Relaxed structures from a DFT study of Cr on Cu's site at the top of the slip by 1/6[11-2] on (111) in Cu (Fm-3m)

They can include metastable forms and reference structures, such as a clean host or a free molecule. Learned potentials proposed many of the starting structures, and made any amorphous part.

A guest at one site (CrCu131, net moment 3.9 μB), relaxed in r2SCAN with the slip held:
132
Lattice="7.5852 -4.3793 0 0 8.7586 0 -0.5942 -0.343 22.775" pbc="T T T"
Cu 6.289 -3.649 0.997
Cu 2.544 -1.488 0.997
Cu 5.057 -1.46 0.997
Cr 1.264 0.73 0.997
Cu 3.825 0.73 0.997
Cu 6.321 0.73 0.997
Cu -0.016 2.947 0.997
Cu 2.544 2.947 0.997
Cu 5.057 2.92 0.997
Cu 1.264 5.109 0.997
Cu 3.793 5.109 0.997
Cu -0.016 7.271 0.997
Cu 5.049 -2.914 3.07
Cu 1.264 -0.751 3.097
Cu 3.785 -0.725 3.064
Cu 6.313 -0.726 3.07
Cu -0.018 1.47 3.097
Cu 2.546 1.47 3.097
Cu 5.064 1.465 3.07
Cu 1.264 3.64 3.064
Cu 3.801 3.653 3.07
Cu 6.329 3.654 3.064
Cu 0.001 5.83 3.07
Cu 2.527 5.83 3.07
Cu 3.789 -2.188 5.134
Cu 6.312 -2.185 5.146
Cu -0.001 0 5.143
Cu 2.529 0 5.143
Cu 5.054 0.002 5.134
Cu 1.264 2.19 5.143
Cu 3.801 2.195 5.145
Cu 6.324 2.191 5.134
Cu -0.001 4.376 5.134
Cu 2.529 4.376 5.134
Cu 5.06 4.382 5.134
Cu 1.264 6.559 5.146
Cu 6.32 -3.649 7.2
Cu 2.528 -1.461 7.2
Cu 5.053 -1.458 7.202
Cu 1.264 0.73 7.203
Cu 3.793 0.731 7.2
Cu 6.321 0.73 7.197
Cu -0.001 2.92 7.2
Cu 2.529 2.92 7.2
Cu 5.06 2.921 7.202
Cu 1.264 5.105 7.202
Cu 3.793 5.109 7.197
Cu 0 7.298 7.2
Cu 5.057 -2.92 9.263
Cu 1.264 -0.73 9.263
Cu 3.792 -0.729 9.264
Cu 6.321 -0.73 9.263
Cu 0 1.46 9.263
Cu 2.529 1.46 9.263
Cu 5.057 1.459 9.263
Cu 1.264 3.648 9.264
Cu 3.792 3.65 9.263
Cu 6.322 3.65 9.265
Cu 0 5.839 9.263
Cu 2.528 5.839 9.263
Cu 4.463 -1.803 11.381
Cu 6.991 -1.803 11.382
Cu 0.67 0.387 11.38
Cu 3.198 0.387 11.382
Cu 5.727 0.387 11.381
Cu 1.935 2.576 11.382
Cu 4.463 2.577 11.381
Cu 6.991 2.576 11.382
Cu 0.67 4.766 11.381
Cu 3.198 4.766 11.381
Cu 5.726 4.766 11.382
Cu 1.934 6.956 11.382
Cu 6.991 -3.263 13.444
Cu 3.198 -1.073 13.444
Cu 5.727 -1.073 13.445
Cu 1.934 1.116 13.445
Cu 4.463 1.117 13.445
Cu 6.991 1.116 13.444
Cu 0.67 3.306 13.444
Cu 3.199 3.307 13.445
Cu 5.727 3.306 13.444
Cu 1.934 5.496 13.445
Cu 4.462 5.496 13.444
Cu 0.67 7.686 13.444
Cu 5.728 -2.533 15.505
Cu 1.935 -0.343 15.506
Cu 4.463 -0.343 15.506
Cu 6.991 -0.343 15.506
Cu 0.67 1.847 15.506
Cu 3.198 1.846 15.505
Cu 5.727 1.846 15.506
Cu 1.934 4.036 15.506
Cu 4.462 4.037 15.506
Cu 6.991 4.036 15.506
Cu 0.67 6.227 15.505
Cu 3.198 6.226 15.506
Cu 4.466 -1.805 17.566
Cu 6.991 -1.802 17.568
Cu 0.67 0.387 17.565
Cu 3.199 0.386 17.568
Cu 5.727 0.387 17.571
Cu 1.934 2.577 17.568
Cu 4.459 2.575 17.566
Cu 6.99 2.576 17.568
Cu 0.67 4.77 17.566
Cu 3.198 4.766 17.571
Cu 5.726 4.765 17.568
Cu 1.935 6.955 17.568
Cu 6.99 -3.262 19.625
Cu 3.207 -1.078 19.623
Cu 5.73 -1.074 19.635
Cu 1.935 1.117 19.625
Cu 4.46 1.114 19.635
Cu 6.99 1.12 19.635
Cu 0.67 3.316 19.623
Cu 3.195 3.305 19.635
Cu 5.718 3.301 19.623
Cu 1.935 5.5 19.635
Cu 4.466 5.494 19.635
Cu 0.67 7.685 19.625
Cu 5.735 -2.537 21.705
Cu 1.952 -0.354 21.671
Cu 4.47 -0.348 21.699
Cu 6.992 -0.334 21.699
Cu 3.191 1.842 21.705
Cu 5.718 1.843 21.699
Cu 0.67 1.867 21.671
Cu 1.933 4.045 21.699
Cu 4.455 4.031 21.699
Cu 6.973 4.026 21.672
Cu 0.67 6.235 21.705
Cu 3.207 6.222 21.699

A guest at one site (CrCu131, net moment 4 μB), relaxed in r2SCAN with the slip held:
132
Lattice="7.5852 -4.3793 0 0 8.7586 0 -0.5942 -0.343 22.775" pbc="T T T"
Cu 6.321 -3.649 0.993
Cu 2.528 -1.459 0.991
Cu 5.057 -1.46 0.994
Cu 1.264 0.73 0.992
Cu 3.793 0.729 0.992
Cu 6.321 0.73 0.993
Cu 0.001 2.919 0.991
Cu 2.528 2.92 0.992
Cu 5.056 2.919 0.991
Cu 1.264 5.11 0.994
Cu 3.793 5.109 0.993
Cu 0 7.298 0.993
Cu 5.057 -2.919 3.059
Cu 1.263 -0.73 3.055
Cu 3.793 -0.73 3.055
Cu 6.325 -0.732 3.054
Cu -0.001 1.459 3.055
Cu 2.528 1.46 3.051
Cu 5.057 1.459 3.053
Cu 1.264 3.65 3.055
Cu 3.792 3.65 3.053
Cu 6.318 3.647 3.052
Cu 0.001 5.839 3.059
Cu 2.529 5.843 3.054
Cu 3.793 -2.184 5.123
Cu 6.325 -2.191 5.124
Cu -0.008 -0.005 5.11
Cu 2.528 0 5.113
Cu 5.064 -0.004 5.11
Cu 1.264 2.189 5.113
Cu 3.792 2.189 5.111
Cu 6.317 2.186 5.119
Cu 0.005 4.377 5.123
Cu 2.528 4.388 5.11
Cu 5.052 4.377 5.119
Cu 1.265 6.573 5.124
Cu 6.31 -3.656 7.179
Cu 5.066 -1.46 7.187
Cu 2.53 -1.446 7.195
Cu 1.249 0.721 7.164
Cu 3.807 0.721 7.164
Cu 6.331 0.722 7.179
Cu 0.013 2.914 7.195
Cu 2.528 2.937 7.164
Cu 5.046 2.913 7.185
Cu 1.268 5.117 7.187
Cu 3.79 5.122 7.179
Cu -0.012 7.293 7.179
Cu 1.233 -0.764 9.249
Cu -0.045 1.45 9.249
Cu 5.1 1.458 9.246
Cu 3.813 3.688 9.246
Cu 5.053 -2.914 9.255
Cu 3.811 -0.748 9.273
Cu 6.326 -0.731 9.257
Cr 2.528 1.46 9.292
Cu 6.315 3.646 9.251
Cu 1.258 3.674 9.273
Cu 0.003 5.833 9.255
Cu 2.53 5.844 9.257
Cu 4.47 -1.817 11.394
Cu 6.996 -1.799 11.383
Cu 0.686 0.396 11.37
Cu 3.214 0.358 11.448
Cu 5.724 0.385 11.383
Cu 1.917 2.604 11.448
Cu 4.444 2.566 11.365
Cu 6.989 2.58 11.376
Cu 0.662 4.78 11.394
Cu 3.195 4.764 11.383
Cu 5.729 4.763 11.376
Cu 1.94 6.958 11.383
Cu 6.992 -3.262 13.445
Cu 5.726 3.306 13.44
Cu 0.671 7.687 13.445
Cu 3.201 -1.088 13.475
Cu 5.725 -1.071 13.452
Cu 1.932 1.115 13.468
Cu 4.467 1.121 13.465
Cu 6.988 1.123 13.451
Cu 0.658 3.316 13.475
Cu 3.204 3.309 13.465
Cu 1.935 5.493 13.452
Cu 4.466 5.49 13.451
Cu 5.727 -2.532 15.513
Cu 1.933 -0.345 15.52
Cu 4.462 -0.343 15.521
Cu 6.985 -0.338 15.523
Cu 0.667 1.847 15.52
Cu 3.198 1.846 15.523
Cu 5.729 1.851 15.517
Cu 1.934 4.036 15.521
Cu 4.467 4.036 15.517
Cu 6.992 4.037 15.51
Cu 0.671 6.226 15.513
Cu 3.2 6.219 15.523
Cu 4.463 -1.803 17.581
Cu 6.99 -1.802 17.579
Cu 0.669 0.386 17.58
Cu 3.198 0.386 17.582
Cu 5.725 0.389 17.582
Cu 1.933 2.576 17.582
Cu 4.463 2.577 17.58
Cu 6.992 2.577 17.578
Cu 0.67 4.766 17.581
Cu 3.2 4.764 17.582
Cu 5.728 4.767 17.578
Cu 1.934 6.955 17.579
Cu 6.991 -3.262 19.642
Cu 3.198 -1.073 19.644
Cu 5.727 -1.072 19.642
Cu 1.934 1.116 19.642
Cu 4.462 1.117 19.644
Cu 6.991 1.117 19.643
Cu 0.669 3.306 19.644
Cu 3.199 3.306 19.644
Cu 5.727 3.307 19.641
Cu 1.935 5.496 19.642
Cu 4.463 5.496 19.643
Cu 0.67 7.685 19.642
Cu 5.727 -2.532 21.705
Cu 1.934 -0.343 21.704
Cu 4.463 -0.343 21.705
Cu 6.991 -0.343 21.706
Cu 0.67 1.846 21.704
Cu 3.198 1.846 21.705
Cu 5.727 1.847 21.705
Cu 1.934 4.036 21.705
Cu 4.463 4.037 21.705
Cu 6.991 4.036 21.705
Cu 0.67 6.226 21.705
Cu 3.199 6.226 21.706

A guest at one site (CrCu131, net moment 3.9 μB), relaxed in r2SCAN with the slip held:
132
Lattice="7.5852 -4.3793 0 0 8.7586 0 -0.5942 -0.343 22.775" pbc="T T T"
Cu 6.32 -3.65 0.989
Cu 2.529 -1.46 0.989
Cu 5.061 -1.462 0.987
Cu 1.264 0.73 0.985
Cu 3.793 0.729 0.989
Cu 6.321 0.73 0.993
Cu 0 2.921 0.989
Cu 2.528 2.92 0.989
Cu 5.053 2.917 0.987
Cu 1.264 5.114 0.987
Cu 3.793 5.109 0.993
Cu -0.001 7.299 0.989
Cu 1.264 -0.73 3.046
Cu 3.802 -0.735 3.043
Cu 0 1.46 3.046
Cu 2.529 1.46 3.046
Cu 6.311 3.644 3.044
Cu 1.264 3.66 3.043
Cu 5.061 -2.922 3.057
Cu 6.325 -0.732 3.057
Cu 5.053 1.457 3.057
Cu 3.788 3.648 3.057
Cu 0 5.844 3.057
Cu 2.529 5.844 3.057
Cu 3.802 -2.193 5.12
Cu 6.33 -2.195 5.127
Cu -0.018 -0.01 5.092
Cu 2.547 -0.011 5.092
Cu 5.065 -0.006 5.12
Cu 1.264 2.211 5.092
Cu 3.783 2.184 5.126
Cu 6.312 2.186 5.119
Cu 0.002 4.389 5.12
Cu 2.527 4.389 5.12
Cu 5.049 4.373 5.119
Cu 1.264 6.58 5.127
Cu 6.289 -3.65 7.191
Cu 2.544 -1.488 7.194
Cu 5.057 -1.46 7.192
Cr 1.265 0.731 7.197
Cu 3.825 0.73 7.192
Cu 6.321 0.729 7.191
Cu -0.016 2.947 7.194
Cu 2.544 2.948 7.192
Cu 5.056 2.919 7.19
Cu 1.264 5.109 7.192
Cu 3.792 5.11 7.191
Cu -0.016 7.271 7.191
Cu 5.047 -2.914 9.263
Cu 1.261 -0.751 9.298
Cu 3.782 -0.724 9.261
Cu 6.312 -0.729 9.268
Cu -0.02 1.468 9.298
Cu 2.555 1.475 9.296
Cu 5.069 1.465 9.263
Cu 1.264 3.637 9.261
Cu 3.804 3.657 9.263
Cu 6.329 3.654 9.257
Cu 0 5.828 9.263
Cu 2.525 5.831 9.268
Cu 4.462 -1.801 11.384
Cu 6.985 -1.793 11.404
Cu 0.672 0.388 11.397
Cu 3.199 0.381 11.399
Cu 5.725 0.39 11.387
Cu 1.929 2.58 11.399
Cu 4.461 2.575 11.383
Cu 6.993 2.577 11.382
Cu 0.671 4.765 11.384
Cu 3.2 4.763 11.387
Cu 5.729 4.768 11.382
Cu 1.94 6.946 11.404
Cu 6.991 1.117 13.45
Cu 5.727 3.307 13.449
Cu 4.463 5.496 13.45
Cu 6.99 -3.262 13.454
Cu 3.2 -1.075 13.457
Cu 5.723 -1.07 13.457
Cu 1.934 1.117 13.458
Cu 4.464 1.118 13.453
Cu 0.669 3.308 13.457
Cu 3.2 3.306 13.453
Cu 1.935 5.491 13.457
Cu 0.67 7.685 13.454
Cu 5.726 -2.533 15.514
Cu 1.934 -0.343 15.517
Cu 4.462 -0.341 15.517
Cu 6.99 -0.343 15.516
Cu 0.67 1.847 15.517
Cu 3.199 1.847 15.515
Cu 5.728 1.847 15.514
Cu 1.935 4.035 15.517
Cu 4.463 4.037 15.514
Cu 6.99 4.036 15.514
Cu 0.67 6.225 15.514
Cu 3.198 6.225 15.516
Cu 4.463 -1.802 17.577
Cu 6.99 -1.803 17.578
Cu 0.67 0.387 17.577
Cu 3.198 0.387 17.579
Cu 5.727 0.387 17.578
Cu 1.935 2.576 17.579
Cu 4.463 2.577 17.577
Cu 6.991 2.576 17.577
Cu 0.67 4.766 17.577
Cu 3.199 4.766 17.578
Cu 5.727 4.766 17.577
Cu 1.934 6.955 17.578
Cu 6.991 -3.263 19.639
Cu 3.199 -1.073 19.639
Cu 5.727 -1.073 19.64
Cu 1.933 1.116 19.64
Cu 4.463 1.117 19.64
Cu 6.991 1.116 19.64
Cu 0.67 3.307 19.639
Cu 3.199 3.307 19.64
Cu 5.727 3.306 19.639
Cu 1.934 5.496 19.64
Cu 4.462 5.496 19.64
Cu 0.67 7.686 19.639
Cu 5.728 -2.533 21.7
Cu 1.935 -0.343 21.701
Cu 4.463 -0.343 21.703
Cu 6.991 -0.343 21.703
Cu 0.67 1.847 21.701
Cu 3.197 1.846 21.7
Cu 5.727 1.846 21.702
Cu 1.934 4.036 21.703
Cu 4.462 4.037 21.702
Cu 6.99 4.036 21.701
Cu 0.67 6.227 21.7
Cu 3.199 6.226 21.703

A guest at one site (CrCu131, net moment 3.9 μB), relaxed in r2SCAN with the slip held:
132
Lattice="7.5852 -4.3793 0 0 8.7586 0 -0.5942 -0.343 22.775" pbc="T T T"
Cu 6.32 -3.649 0.981
Cu 2.537 -1.465 0.979
Cu 5.06 -1.461 0.991
Cu 1.265 0.73 0.981
Cu 3.79 0.728 0.991
Cu 6.32 0.734 0.991
Cu 0 2.93 0.979
Cu 2.525 2.918 0.991
Cu 5.048 2.914 0.979
Cu 1.265 5.113 0.991
Cu 3.795 5.107 0.991
Cu 0 7.298 0.981
Cu 1.282 -0.74 3.027
Cu 0 1.481 3.027
Cu 6.303 3.639 3.027
Cu 5.065 -2.924 3.06
Cu 3.8 -0.735 3.054
Cu 6.322 -0.721 3.054
Cu 2.52 1.455 3.06
Cu 5.048 1.456 3.054
Cu 3.785 3.644 3.054
Cu 1.263 3.658 3.054
Cu 0 5.848 3.06
Cu 2.537 5.835 3.054
Cu 3.793 -2.19 5.127
Cu 6.305 -2.162 5.128
Cr 0 0 5.128
Cu 2.56 0 5.127
Cu 5.057 0 5.127
Cu 1.28 2.217 5.127
Cu 3.793 2.19 5.127
Cu 6.305 2.162 5.127
Cu 0 4.379 5.127
Cu 2.528 4.379 5.127
Cu 5.025 4.379 5.127
Cu 1.28 6.541 5.128
Cu 6.303 -3.639 7.227
Cu 2.52 -1.455 7.194
Cu 5.048 -1.456 7.2
Cu 1.282 0.74 7.227
Cu 3.8 0.735 7.2
Cu 6.322 0.721 7.2
Cu 0 2.91 7.194
Cu 2.537 2.923 7.2
Cu 5.065 2.924 7.194
Cu 1.263 5.1 7.2
Cu 3.785 5.114 7.2
Cu 0 7.278 7.227
Cu 5.048 -2.915 9.277
Cu 1.265 -0.73 9.275
Cu 3.79 -0.728 9.265
Cu 6.32 -0.734 9.264
Cu 0 1.46 9.275
Cu 2.539 1.466 9.276
Cu 5.061 1.461 9.264
Cu 1.264 3.646 9.265
Cu 6.32 3.649 9.274
Cu 3.796 3.652 9.264
Cu -0.001 5.829 9.277
Cu 2.524 5.84 9.264
Cu 4.46 -1.8 11.39
Cu 6.99 -1.802 11.388
Cu 0.67 0.387 11.39
Cu 3.199 0.386 11.388
Cu 5.727 0.387 11.385
Cu 1.934 2.578 11.388
Cu 4.462 2.576 11.386
Cu 6.992 2.576 11.389
Cu 0.671 4.762 11.39
Cu 3.198 4.767 11.385
Cu 5.727 4.767 11.389
Cu 1.934 6.954 11.388
Cu 6.991 1.117 13.45
Cu 4.462 5.496 13.45
Cu 6.991 -3.262 13.452
Cu 3.198 -1.072 13.452
Cu 5.726 -1.073 13.451
Cu 1.935 1.117 13.451
Cu 4.463 1.116 13.45
Cu 0.67 3.305 13.452
Cu 3.198 3.307 13.45
Cu 5.726 3.306 13.451
Cu 1.934 5.496 13.451
Cu 0.67 7.685 13.452
Cu 5.726 -2.533 15.513
Cu 1.934 -0.342 15.513
Cu 4.463 -0.343 15.513
Cu 6.991 -0.343 15.512
Cu 0.67 1.846 15.513
Cu 3.199 1.847 15.512
Cu 5.727 1.846 15.512
Cu 1.934 4.036 15.513
Cu 4.462 4.036 15.512
Cu 6.991 4.036 15.512
Cu 0.669 6.226 15.513
Cu 3.199 6.226 15.512
Cu 4.462 -1.803 17.575
Cu 6.991 -1.803 17.574
Cu 0.669 0.386 17.574
Cu 3.199 0.387 17.574
Cu 5.727 0.387 17.574
Cu 1.935 2.577 17.574
Cu 4.463 2.577 17.574
Cu 6.991 2.577 17.574
Cu 0.67 4.766 17.575
Cu 3.198 4.766 17.574
Cu 5.727 4.766 17.574
Cu 1.934 6.956 17.574
Cu 6.991 -3.262 19.636
Cu 3.198 -1.073 19.637
Cu 5.727 -1.073 19.637
Cu 1.933 1.116 19.635
Cu 4.463 1.116 19.637
Cu 6.991 1.118 19.635
Cu 0.67 3.306 19.637
Cu 3.198 3.307 19.637
Cu 5.726 3.306 19.636
Cu 1.934 5.496 19.637
Cu 4.463 5.495 19.635
Cu 0.67 7.685 19.636
Cu 5.727 -2.532 21.699
Cu 1.935 -0.344 21.698
Cu 4.463 -0.343 21.701
Cu 6.991 -0.339 21.697
Cu 0.67 1.847 21.698
Cu 3.195 1.845 21.697
Cu 5.726 1.846 21.699
Cu 1.934 4.036 21.701
Cu 4.462 4.036 21.699
Cu 6.991 4.036 21.696
Cu 0.671 6.226 21.699
Cu 3.202 6.224 21.697

A guest at one site (CrCu131, net moment 3.9 μB), relaxed in r2SCAN with the slip held:
132
Lattice="7.5852 -4.3793 0 0 8.7586 0 -0.5942 -0.343 22.775" pbc="T T T"
Cu 6.329 -3.646 1.005
Cu 2.529 -1.469 1.005
Cu 5.056 -1.469 1.005
Cu 1.272 0.734 0.999
Cu 3.793 0.709 1.032
Cu 6.313 0.734 0.999
Cu -0.007 2.925 1.005
Cu 2.511 2.93 1.032
Cu 5.075 2.93 1.032
Cu 1.256 5.113 1.005
Cu 3.793 5.1 0.999
Cu 0.007 7.304 1.005
Cu 5.057 -2.923 3.068
Cu 1.268 -0.729 3.069
Cu 3.793 -0.74 3.081
Cu 6.317 -0.729 3.068
Cu 0.003 1.462 3.069
Cu 2.528 1.459 3.078
Cu 5.057 1.459 3.078
Cu 1.255 3.655 3.081
Cu 3.793 3.65 3.078
Cu 6.33 3.654 3.08
Cu -0.003 5.841 3.068
Cu 2.528 5.835 3.068
Cu 3.793 -2.194 5.137
Cu 6.321 -2.19 5.133
Cu 0.003 0.002 5.137
Cu 2.529 -0.001 5.135
Cu 5.057 -0.001 5.135
Cu 1.264 2.19 5.135
Cu 3.792 2.19 5.138
Cu 6.322 2.19 5.135
Cu -0.003 4.381 5.137
Cu 2.528 4.38 5.135
Cu 5.058 4.379 5.135
Cu 1.264 6.569 5.133
Cu 6.321 -3.649 7.196
Cu 2.528 -1.46 7.196
Cu 5.057 -1.46 7.196
Cu 1.265 0.73 7.198
Cu 3.793 0.729 7.197
Cu 6.32 0.731 7.198
Cu 0 2.919 7.196
Cu 2.528 2.92 7.197
Cu 5.057 2.92 7.197
Cu 1.264 5.109 7.196
Cu 3.793 5.108 7.198
Cu 0 7.298 7.196
Cu 5.057 -2.919 9.26
Cu 1.264 -0.73 9.26
Cu 3.793 -0.73 9.261
Cu 6.321 -0.73 9.259
Cu 0 1.46 9.26
Cu 2.529 1.46 9.26
Cu 5.056 1.46 9.26
Cu 1.264 3.65 9.261
Cu 3.793 3.649 9.26
Cu 6.321 3.649 9.26
Cu 0 5.839 9.26
Cu 2.528 5.839 9.259
Cu 4.463 -1.803 11.379
Cu 6.991 -1.803 11.378
Cu 0.67 0.387 11.378
Cu 3.198 0.387 11.378
Cu 5.727 0.387 11.378
Cu 1.935 2.576 11.378
Cu 4.462 2.576 11.378
Cu 6.991 2.576 11.378
Cu 0.67 4.766 11.379
Cu 3.198 4.766 11.378
Cu 5.727 4.766 11.378
Cu 1.934 6.956 11.378
Cu 6.991 -3.262 13.442
Cu 3.198 -1.072 13.44
Cu 5.727 -1.073 13.442
Cu 1.934 1.117 13.441
Cu 4.463 1.116 13.441
Cu 6.991 1.117 13.442
Cu 0.671 3.306 13.44
Cu 3.198 3.307 13.441
Cu 5.726 3.306 13.44
Cu 1.934 5.496 13.442
Cu 4.463 5.496 13.442
Cu 0.67 7.685 13.442
Cu 5.727 -2.533 15.506
Cu 1.933 -0.343 15.503
Cu 4.463 -0.343 15.503
Cu 6.994 -0.345 15.501
Cu 0.669 1.846 15.503
Cu 3.199 1.847 15.5
Cu 5.727 1.846 15.503
Cu 1.934 4.037 15.503
Cu 4.462 4.037 15.503
Cu 6.988 4.034 15.501
Cu 0.67 6.226 15.506
Cu 3.198 6.23 15.501
Cu 4.463 -1.799 17.57
Cu 6.994 -1.805 17.57
Cu 0.661 0.382 17.558
Cu 3.198 0.386 17.56
Cu 5.736 0.382 17.558
Cu 1.934 2.577 17.56
Cu 4.463 2.577 17.56
Cu 6.988 2.574 17.57
Cu 0.674 4.765 17.57
Cu 3.198 4.776 17.558
Cu 5.723 4.765 17.57
Cu 1.934 6.959 17.57
Cu 6.984 -3.268 19.633
Cu 3.198 -1.064 19.639
Cu 5.735 -1.077 19.633
Cu 1.916 1.106 19.606
Cu 4.48 1.106 19.606
Cu 6.998 1.111 19.633
Cu 0.678 3.302 19.639
Cu 3.198 3.327 19.606
Cu 5.719 3.302 19.639
Cu 1.935 5.505 19.633
Cu 4.462 5.505 19.633
Cu 0.662 7.682 19.633
Cu 5.727 -2.533 21.707
Cu 1.918 -0.371 21.707
Cu 4.479 -0.371 21.707
Cu 6.991 -0.343 21.707
Cu 0.638 1.847 21.707
Cr 3.198 1.847 21.707
Cu 5.759 1.847 21.707
Cu 6.991 4.036 21.707
Cu 1.918 4.064 21.707
Cu 4.478 4.064 21.707
Cu 0.67 6.226 21.707
Cu 3.198 6.226 21.707
